Relaxed structures from a DFT study of B on Si's site at the 90° Shockley partial in Si (Fd-3m)

They can include metastable forms and reference structures, such as a clean host or a free molecule. Learned potentials proposed many of the starting structures, and made any amorphous part.

The defect in the dipole's cell (BSi575, charge -1), relaxed in r2SCAN:
576
Lattice="18.8433 -18.9121 -0.0004 21.0148 18.9121 -0.0003 0 0 15.3992" pbc="T T T"
Si 23.084 -12.989 0.045
Si 18.673 -12.199 0.042
Si 25.256 -12.153 0.036
Si 11.931 -9.851 0.036
Si 18.645 -9.839 -0.002
Si 14.17 -9.048 0.002
Si 9.706 -5.788 0.049
Si 26.256 9.051 0.003
Si 21.784 9.851 -0.002
Si 28.495 9.855 0.036
Si 15.16 12.173 0.038
Si 21.75 12.212 0.042
Si 17.334 13.004 0.045
Si 21.006 -16.151 0.106
Si 16.553 -15.349 0.097
Si 16.457 -12.989 0.052
Si 7.474 -6.657 0.055
Si 29.541 -3.668 0.101
Si 9.696 -3.371 0.069
Si 31.734 -2.915 0.141
Si 5.063 -2.749 0.112
Si 35.357 2.755 0.113
Si 8.647 2.899 0.128
Si 30.727 3.372 0.077
Si 4.339 3.57 0.104
Si 30.718 5.789 0.052
Si 32.948 6.661 0.056
Si 23.966 12.997 0.052
Si 17.231 15.356 0.104
Si 23.866 15.358 0.097
Si 19.409 16.162 0.105
Si 37.936 -0.393 0.199
Si 2.477 0.403 0.199
Si 4.735 -0.392 0.264
Si 35.676 0.398 0.266
Si 9.089 0.62 0.534
Si 31.277 -0.65 0.556
Si 11.361 0.63 1.422
Si 28.99 -0.897 1.452
Si 15.747 -0.393 1.687
Si 22.424 -0.386 1.749
Si 18.011 0.396 1.748
Si 24.688 0.396 1.689
Si 26.406 -5.846 1.835
Si 13.153 -3.472 1.823
Si 19.915 -3.538 1.822
Si 26.707 -3.5 1.785
B 28.656 -2.908 1.762
Si 15.455 -2.74 1.815
Si 22.154 -2.736 1.811
Si 18.287 2.746 1.811
Si 24.977 2.742 1.818
Si 11.776 2.912 1.781
Si 20.524 3.55 1.823
Si 27.28 3.469 1.827
Si 13.99 3.601 1.798
Si 14.051 5.94 1.838
Si 15.298 -9.838 1.931
Si 21.963 -9.829 1.916
Si 28.52 -9.793 1.86
Si 17.53 -9.052 1.917
Si 24.16 -9.009 1.903
Si 30.721 -6.776 1.857
Si 17.566 -6.688 1.874
Si 24.205 -6.658 1.86
Si 13.087 -5.853 1.879
Si 19.8 -5.897 1.863
Si 20.631 5.91 1.864
Si 27.341 5.852 1.882
Si 16.258 6.706 1.862
Si 22.865 6.699 1.875
Si 9.686 6.803 1.857
Si 16.278 9.05 1.904
Si 22.897 9.062 1.918
Si 11.901 9.821 1.861
Si 25.13 9.844 1.932
Si 18.474 9.856 1.916
Si 17.695 -16.14 2.03
Si 19.892 -15.345 2.023
Si 13.092 -13.019 1.986
Si 19.792 -12.987 1.973
Si 15.318 -12.209 1.971
Si 21.99 -12.187 1.963
Si 10.815 -9.027 1.962
Si 10.829 -6.621 1.962
Si 32.904 -5.977 1.966
Si 6.317 -5.887 1.986
Si 32.85 -3.645 2.04
Si 6.242 -3.514 2.024
Si 34.978 -2.756 2.038
Si 8.465 -2.648 2.031
Si 31.96 2.652 2.031
Si 5.438 2.77 2.039
Si 34.178 3.521 2.024
Si 7.566 3.663 2.04
Si 7.508 5.995 1.966
Si 29.597 6.625 1.964
Si 29.61 9.03 1.962
Si 18.435 12.21 1.963
Si 25.105 12.216 1.971
Si 20.634 13.004 1.973
Si 20.526 15.36 2.022
Si 22.725 16.151 2.03
Si 1.405 -0.4 2.117
Si 39.011 0.41 2.116
Si 34.598 -0.411 2.21
Si 5.803 0.422 2.213
Si 8.085 -0.31 2.393
Si 32.311 0.312 2.386
Si 12.376 -0.303 3.417
Si 28.056 0.257 3.385
Si 29.53 -3.641 3.492
Si 25.761 -0.408 3.592
Si 14.67 0.408 3.587
Si 29.631 -5.957 3.738
Si 16.56 -3.536 3.747
Si 23.256 -3.527 3.718
Si 25.496 -2.757 3.658
Si 18.825 -2.75 3.742
Si 12.027 -2.645 3.74
Si 19.089 -0.398 3.679
Si 21.345 0.407 3.679
Si 28.404 2.611 3.727
Si 14.998 2.753 3.715
Si 21.612 2.759 3.744
Si 17.221 3.541 3.74
Si 23.875 3.544 3.747
Si 10.773 3.761 3.732
Si 18.645 -9.838 3.847
Si 25.233 -9.814 3.831
Si 20.86 -9.043 3.834
Si 27.427 -9.032 3.784
Si 14.202 -6.666 3.809
Si 20.898 -6.684 3.79
Si 27.437 -6.712 3.751
Si 16.457 -5.9 3.793
Si 23.113 -5.879 3.775
Si 17.323 5.898 3.782
Si 23.972 5.907 3.795
Si 10.779 6.066 3.769
Si 12.997 6.747 3.769
Si 19.539 6.7 3.794
Si 26.228 6.669 3.81
Si 12.997 9.068 3.786
Si 19.569 9.059 3.836
Si 15.195 9.839 3.834
Si 21.784 9.851 3.848
Si 16.553 -15.348 3.947
Si 16.458 -12.988 3.901
Si 23.086 -12.987 3.894
Si 18.673 -12.199 3.891
Si 25.257 -12.15 3.883
Si 11.931 -9.851 3.886
Si 14.17 -9.048 3.851
Si 7.475 -6.657 3.905
Si 9.706 -5.788 3.899
Si 9.696 -3.371 3.92
Si 31.694 -2.894 3.938
Si 30.725 3.37 3.917
Si 30.717 5.787 3.9
Si 32.948 6.661 3.905
Si 26.256 9.052 3.853
Si 28.495 9.855 3.886
Si 15.16 12.172 3.882
Si 21.75 12.212 3.892
Si 17.334 13.005 3.893
Si 23.966 12.997 3.902
Si 23.866 15.358 3.947
Si 21.007 -16.15 3.956
Si 5.063 -2.748 3.963
Si 37.935 -0.392 4.046
Si 2.477 0.403 4.049
Si 35.357 2.757 3.962
Si 8.647 2.899 3.978
Si 4.34 3.571 3.953
Si 17.232 15.358 3.951
Si 19.41 16.162 3.956
Si 4.736 -0.392 4.114
Si 35.675 0.4 4.109
Si 31.322 -0.608 4.383
Si 9.089 0.62 4.384
Si 29.052 -0.624 5.272
Si 11.361 0.63 5.272
Si 28.666 -2.919 5.547
Si 15.747 -0.393 5.537
Si 24.683 0.399 5.534
Si 26.444 -3.572 5.634
Si 22.171 -2.738 5.643
Si 22.423 -0.386 5.597
Si 18.011 0.396 5.598
Si 11.776 2.912 5.631
Si 13.991 3.601 5.649
Si 28.52 -9.788 5.706
Si 17.568 -6.688 5.722
Si 24.175 -6.686 5.707
Si 30.717 -6.744 5.673
Si 13.088 -5.853 5.729
Si 19.803 -5.897 5.71
Si 26.38 -5.912 5.676
Si 13.153 -3.472 5.673
Si 19.926 -3.538 5.665
Si 15.456 -2.739 5.665
Si 18.287 2.745 5.661
Si 24.979 2.744 5.665
Si 20.525 3.55 5.673
Si 27.285 3.461 5.663
Si 27.342 5.847 5.727
Si 14.051 5.94 5.688
Si 20.631 5.909 5.714
Si 16.258 6.706 5.712
Si 22.865 6.699 5.725
Si 9.687 6.807 5.705
Si 11.894 9.844 5.696
Si 13.092 -13.018 5.836
Si 19.788 -12.992 5.823
Si 15.319 -12.209 5.821
Si 21.985 -12.195 5.812
Si 15.298 -9.837 5.781
Si 21.952 -9.84 5.764
Si 17.53 -9.052 5.766
Si 10.815 -9.027 5.812
Si 24.148 -9.03 5.751
Si 10.829 -6.621 5.812
Si 32.904 -5.971 5.808
Si 6.317 -5.887 5.836
Si 7.509 5.998 5.814
Si 29.597 6.623 5.812
Si 29.61 9.03 5.812
Si 16.277 9.05 5.753
Si 22.897 9.063 5.768
Si 25.13 9.844 5.782
Si 18.474 9.856 5.766
Si 18.434 12.211 5.811
Si 25.105 12.216 5.821
Si 20.633 13.004 5.823
Si 17.693 -16.142 5.88
Si 19.89 -15.348 5.873
Si 32.809 -3.64 5.853
Si 6.242 -3.514 5.875
Si 34.951 -2.759 5.873
Si 8.465 -2.648 5.882
Si 31.956 2.654 5.88
Si 5.438 2.771 5.889
Si 34.177 3.521 5.874
Si 7.567 3.665 5.889
Si 20.526 15.36 5.873
Si 22.725 16.151 5.88
Si 1.404 -0.4 5.966
Si 39.009 0.409 5.965
Si 34.61 -0.411 6.06
Si 5.803 0.423 6.063
Si 8.084 -0.31 6.243
Si 32.33 0.317 6.242
Si 12.376 -0.302 7.267
Si 28.051 0.304 7.269
Si 25.756 -0.396 7.438
Si 14.671 0.409 7.438
Si 29.638 -3.74 7.545
Si 19.089 -0.399 7.529
Si 21.344 0.406 7.528
Si 27.424 -9.041 7.635
Si 20.893 -6.687 7.641
Si 27.426 -6.721 7.61
Si 29.645 -6.043 7.611
Si 16.459 -5.9 7.642
Si 23.108 -5.883 7.628
Si 16.564 -3.537 7.594
Si 23.216 -3.526 7.586
Si 18.831 -2.751 7.588
Si 25.438 -2.74 7.557
Si 12.029 -2.645 7.59
Si 28.399 2.646 7.592
Si 14.997 2.754 7.566
Si 21.614 2.758 7.593
Si 17.222 3.541 7.59
Si 23.877 3.545 7.596
Si 10.773 3.763 7.582
Si 17.323 5.898 7.632
Si 23.973 5.907 7.644
Si 10.778 6.069 7.618
Si 19.539 6.7 7.644
Si 12.994 6.757 7.613
Si 12.991 9.081 7.626
Si 23.084 -12.989 7.744
Si 18.671 -12.201 7.741
Si 25.256 -12.154 7.734
Si 11.932 -9.85 7.736
Si 18.642 -9.84 7.697
Si 25.228 -9.82 7.682
Si 14.171 -9.048 7.701
Si 20.857 -9.046 7.684
Si 14.203 -6.666 7.658
Si 9.706 -5.788 7.749
Si 26.23 6.666 7.658
Si 26.257 9.049 7.701
Si 19.568 9.06 7.686
Si 15.192 9.843 7.68
Si 21.784 9.851 7.698
Si 28.495 9.854 7.736
Si 15.158 12.177 7.728
Si 21.749 12.212 7.742
Si 17.332 13.005 7.741
Si 21.005 -16.151 7.806
Si 16.552 -15.35 7.797
Si 16.456 -12.989 7.752
Si 7.475 -6.658 7.755
Si 9.697 -3.371 7.77
Si 31.765 -2.889 7.816
Si 5.062 -2.749 7.813
Si 35.355 2.756 7.812
Si 8.647 2.9 7.827
Si 30.728 3.375 7.771
Si 4.339 3.569 7.803
Si 30.718 5.791 7.75
Si 32.949 6.662 7.755
Si 23.966 12.996 7.752
Si 17.217 15.357 7.792
Si 23.865 15.357 7.798
Si 19.399 16.161 7.801
Si 37.937 -0.393 7.897
Si 2.475 0.402 7.899
Si 4.734 -0.392 7.964
Si 35.679 0.399 7.963
Si 31.329 -0.611 8.235
Si 9.09 0.621 8.233
Si 29.06 -0.624 9.128
Si 11.361 0.631 9.121
Si 15.748 -0.394 9.387
Si 22.42 -0.386 9.449
Si 18.012 0.394 9.448
Si 24.683 0.403 9.388
Si 26.375 -5.921 9.536
Si 26.437 -3.582 9.496
Si 13.156 -3.472 9.522
Si 19.912 -3.539 9.522
Si 28.653 -2.907 9.478
Si 15.461 -2.74 9.515
Si 22.148 -2.735 9.51
Si 18.289 2.744 9.511
Si 24.976 2.748 9.517
Si 11.776 2.914 9.481
Si 20.527 3.548 9.523
Si 27.279 3.475 9.527
Si 13.989 3.607 9.497
Si 14.047 5.949 9.537
Si 15.297 -9.838 9.631
Si 21.95 -9.842 9.615
Si 28.518 -9.791 9.559
Si 17.529 -9.053 9.617
Si 24.145 -9.034 9.603
Si 30.731 -6.777 9.553
Si 17.566 -6.689 9.573
Si 24.17 -6.69 9.56
Si 13.089 -5.853 9.579
Si 19.8 -5.898 9.563
Si 20.632 5.909 9.564
Si 27.34 5.855 9.582
Si 16.256 6.708 9.56
Si 22.866 6.698 9.575
Si 9.685 6.804 9.556
Si 16.275 9.052 9.601
Si 22.897 9.062 9.618
Si 11.901 9.819 9.559
Si 25.132 9.84 9.633
Si 18.472 9.857 9.615
Si 17.691 -16.143 9.73
Si 19.889 -15.349 9.723
Si 13.091 -13.02 9.686
Si 19.786 -12.993 9.673
Si 15.318 -12.21 9.671
Si 21.984 -12.197 9.663
Si 10.816 -9.027 9.662
Si 10.83 -6.621 9.662
Si 32.912 -5.979 9.663
Si 6.317 -5.888 9.685
Si 32.843 -3.648 9.733
Si 6.243 -3.515 9.724
Si 34.973 -2.76 9.736
Si 8.465 -2.648 9.731
Si 31.956 2.652 9.734
Si 5.438 2.77 9.739
Si 34.177 3.519 9.725
Si 7.566 3.663 9.74
Si 7.508 5.995 9.665
Si 29.598 6.624 9.665
Si 29.611 9.03 9.663
Si 18.432 12.212 9.661
Si 25.105 12.213 9.671
Si 20.631 13.004 9.672
Si 20.517 15.36 9.721
Si 22.718 16.15 9.729
Si 1.403 -0.4 9.818
Si 39.007 0.407 9.818
Si 34.612 -0.412 9.914
Si 5.803 0.422 9.912
Si 8.085 -0.31 10.092
Si 32.331 0.313 10.1
Si 12.376 -0.302 11.116
Si 28.054 0.302 11.129
Si 25.757 -0.397 11.29
Si 14.67 0.41 11.285
Si 16.564 -3.537 11.449
Si 23.216 -3.527 11.441
Si 18.83 -2.751 11.448
Si 25.438 -2.74 11.418
Si 12.028 -2.645 11.438
Si 19.089 -0.399 11.38
Si 21.345 0.406 11.382
Si 28.4 2.643 11.446
Si 14.997 2.755 11.412
Si 21.614 2.758 11.445
Si 17.221 3.542 11.438
Si 10.773 3.762 11.432
Si 18.641 -9.841 11.547
Si 25.227 -9.821 11.534
Si 20.856 -9.046 11.536
Si 27.423 -9.042 11.488
Si 14.203 -6.666 11.509
Si 20.892 -6.687 11.493
Si 27.425 -6.722 11.471
Si 29.644 -6.045 11.472
Si 16.459 -5.9 11.494
Si 23.107 -5.884 11.482
Si 29.638 -3.742 11.463
Si 23.877 3.544 11.451
Si 17.322 5.899 11.48
Si 23.973 5.907 11.496
Si 10.778 6.068 11.47
Si 19.538 6.701 11.492
Si 26.231 6.663 11.517
Si 12.994 6.755 11.471
Si 12.992 9.078 11.495
Si 19.567 9.06 11.535
Si 15.194 9.838 11.533
Si 21.784 9.851 11.547
Si 16.55 -15.351 11.648
Si 16.455 -12.99 11.602
Si 23.083 -12.99 11.594
Si 18.671 -12.201 11.592
Si 25.256 -12.155 11.584
Si 11.932 -9.851 11.586
Si 14.171 -9.048 11.552
Si 7.475 -6.658 11.605
Si 9.706 -5.788 11.599
Si 9.697 -3.371 11.619
Si 30.728 3.371 11.626
Si 30.719 5.789 11.602
Si 32.949 6.661 11.606
Si 26.257 9.047 11.555
Si 28.495 9.854 11.587
Si 15.161 12.171 11.584
Si 21.749 12.212 11.591
Si 17.333 13.004 11.595
Si 23.966 12.996 11.601
Si 23.864 15.357 11.645
Si 21.006 -16.152 11.656
Si 31.768 -2.891 11.676
Si 5.062 -2.749 11.661
Si 2.476 0.402 11.748
Si 35.354 2.753 11.664
Si 8.647 2.899 11.677
Si 4.339 3.569 11.653
Si 17.221 15.356 11.658
Si 19.402 16.16 11.658
Si 4.735 -0.392 11.813
Si 37.934 -0.394 11.751
Si 35.673 0.396 11.821
Si 31.322 -0.615 12.091
Si 9.089 0.621 12.083
Si 29.052 -0.637 12.991
Si 11.361 0.63 12.971
Si 15.747 -0.393 13.236
Si 24.685 0.4 13.243
Si 22.424 -0.387 13.3
Si 18.01 0.396 13.298
Si 11.776 2.913 13.33
Si 13.991 3.601 13.347
Si 28.519 -9.791 13.412
Si 30.718 -6.751 13.429
Si 17.567 -6.689 13.424
Si 24.174 -6.687 13.413
Si 13.087 -5.853 13.429
Si 19.802 -5.897 13.415
Si 26.379 -5.914 13.396
Si 26.445 -3.573 13.356
Si 13.153 -3.472 13.372
Si 19.925 -3.538 13.379
Si 28.669 -2.917 13.408
Si 15.455 -2.739 13.365
Si 22.17 -2.737 13.376
Si 18.287 2.746 13.36
Si 24.979 2.743 13.37
Si 20.524 3.55 13.373
Si 27.288 3.45 13.393
Si 27.344 5.839 13.439
Si 14.051 5.94 13.387
Si 20.631 5.91 13.413
Si 16.258 6.707 13.411
Si 22.865 6.699 13.425
Si 9.686 6.805 13.406
Si 11.895 9.838 13.421
Si 13.089 -13.023 13.537
Si 19.787 -12.992 13.523
Si 15.317 -12.212 13.521
Si 21.985 -12.195 13.513
Si 15.297 -9.839 13.481
Si 21.952 -9.84 13.466
Si 17.529 -9.053 13.468
Si 10.815 -9.027 13.512
Si 24.147 -9.031 13.454
Si 10.829 -6.621 13.512
Si 32.909 -5.982 13.514
Si 6.317 -5.887 13.535
Si 7.508 5.996 13.516
Si 29.597 6.622 13.515
Si 29.61 9.029 13.512
Si 16.277 9.051 13.454
Si 22.897 9.062 13.467
Si 25.13 9.844 13.482
Si 18.474 9.856 13.465
Si 18.434 12.211 13.513
Si 25.104 12.216 13.52
Si 20.633 13.003 13.522
Si 17.693 -16.143 13.58
Si 19.89 -15.349 13.572
Si 32.825 -3.656 13.6
Si 6.242 -3.514 13.573
Si 34.958 -2.762 13.596
Si 8.464 -2.648 13.58
Si 31.953 2.639 13.59
Si 5.438 2.77 13.589
Si 34.172 3.514 13.576
Si 7.566 3.664 13.59
Si 20.526 15.36 13.572
Si 22.725 16.151 13.578
Si 1.405 -0.4 13.667
Si 39.009 0.408 13.667
Si 34.597 -0.414 13.77
Si 5.803 0.422 13.762
Si 8.084 -0.31 13.942
Si 32.307 0.295 13.971
Si 12.376 -0.303 14.966
Si 28.076 0.246 15.029
Si 25.765 -0.405 15.137
Si 14.67 0.408 15.136
Si 19.088 -0.398 15.229
Si 21.345 0.407 15.231
Si 27.424 -9.04 15.338
Si 20.898 -6.684 15.344
Si 27.431 -6.722 15.329
Si 29.629 -5.985 15.341
Si 16.457 -5.9 15.343
Si 23.113 -5.879 15.336
Si 16.56 -3.536 15.296
Si 23.253 -3.525 15.307
Si 18.824 -2.75 15.294
Si 25.49 -2.749 15.309
Si 12.027 -2.645 15.289
Si 28.41 2.605 15.316
Si 14.998 2.753 15.264
Si 21.612 2.759 15.294
Si 17.221 3.541 15.289
Si 23.875 3.544 15.299
Si 10.773 3.761 15.282
Si 17.323 5.898 15.331
Si 23.972 5.907 15.345
Si 10.779 6.066 15.319
Si 12.997 6.748 15.317
Si 19.538 6.7 15.343
Si 12.996 9.069 15.338
Si 25.23 -9.818 15.384
Si 20.86 -9.043 15.386
Si 14.202 -6.666 15.358
Si 26.229 6.668 15.362
Si 19.568 9.059 15.385
Si 15.195 9.84 15.384
